Relaxed surfaces of Fe5Ge2Ga3 (P21)

Miller indices refer to the conventional cell with roughly a = 23.9 Å, b = 4.8 Å, c = 4.8 Å, beta = 90.0°. A slab's termination, or an adsorbate's site, needn't be the most stable one. Unless it was free, the lattice is the bulk crystal's, which may come from another functional.

A (100) slab (20 Fe, 12 Ga and 8 Ge atoms, net moment 43.8 μB), relaxed in r2SCAN:
40
Lattice="4.6834 0 0 0 4.7168 0 0 0 36.3523" pbc="T T F"
Ga 0.999 0.562 6.99
Fe 1.781 2.992 7.357
Ge 4.084 2.504 7.643
Fe 3.225 0.194 8.166
Fe 0.677 3.884 9.303
Ge 1.721 1.568 9.518
Fe 4.131 1.403 10.288
Ga 3.116 3.799 10.379
Ga 0.755 0.004 11.81
Fe 1.713 2.471 11.832
Ge 3.942 2.171 12.694
Fe 3.028 4.591 12.861
Fe 0.507 3.617 14.074
Ga 1.614 1.31 14.174
Ga 2.916 3.634 15.143
Fe 4.026 1.218 15.16
Fe 1.463 2.222 16.463
Ge 0.576 4.522 16.567
Ga 3.738 2.242 17.435
Fe 2.815 4.707 17.533
Fe 0.474 3.571 18.819
Ga 1.396 1.32 18.917
Ge 2.918 3.757 19.786
Fe 3.805 1.339 19.889
Fe 1.685 2.344 21.193
Ga 0.574 4.645 21.209
Ga 3.955 2.252 22.178
Fe 2.849 4.662 22.278
Fe 0.687 3.687 23.491
Ge 1.6 1.391 23.659
Fe 4.054 1.09 24.52
Ga 3.096 3.558 24.542
Ga 0.774 4.479 25.973
Fe 1.789 2.159 26.064
Ge 4.063 1.994 26.835
Fe 3.018 4.394 27.05
Fe 0.883 3.368 28.186
Ge 1.742 1.058 28.71
Fe 4.123 0.57 28.995
Ga 3.341 3 29.362

A (100) slab (20 Fe, 12 Ga and 8 Ge atoms, net moment 43.2 μB), relaxed in r2SCAN:
40
Lattice="4.6834 0 0 0 4.7168 0 0 0 36.3854" pbc="T T F"
Ga 1.305 1.325 7.034
Fe 0.573 3.61 7.381
Ge 2.954 4.193 7.769
Fe 3.732 1.79 8.147
Fe 1.671 2.767 9.386
Ga 0.537 0.382 9.493
Fe 2.832 0.461 10.367
Ga 3.94 2.806 10.402
Fe 0.748 4.13 11.739
Ge 1.646 1.87 11.881
Ga 3.151 4.194 12.728
Fe 4.081 1.741 12.817
Ga 0.811 0.341 14.145
Fe 1.826 2.779 14.191
Ge 4.066 2.638 15.07
Fe 3.08 0.329 15.269
Fe 0.792 3.977 16.382
Ge 1.73 1.712 16.617
Fe 4.162 1.568 17.473
Ga 3.191 4.004 17.534
Ga 0.849 0.135 18.851
Fe 1.82 2.571 18.913
Ge 4.072 2.427 19.768
Fe 3.134 0.162 20.003
Fe 0.738 3.81 21.116
Ge 1.724 1.501 21.315
Fe 4.168 1.36 22.195
Ga 3.153 3.798 22.24
Fe 1.739 2.398 23.568
Ga 0.809 4.662 23.657
Ge 3.988 2.269 24.504
Fe 3.09 0.009 24.647
Ga 1.598 1.333 25.983
Fe 0.49 3.679 26.018
Ga 2.878 3.758 26.893
Fe 4.013 1.372 26.999
Fe 1.39 2.349 28.238
Ge 0.612 4.663 28.616
Fe 2.914 0.529 29.004
Ga 3.647 2.814 29.351
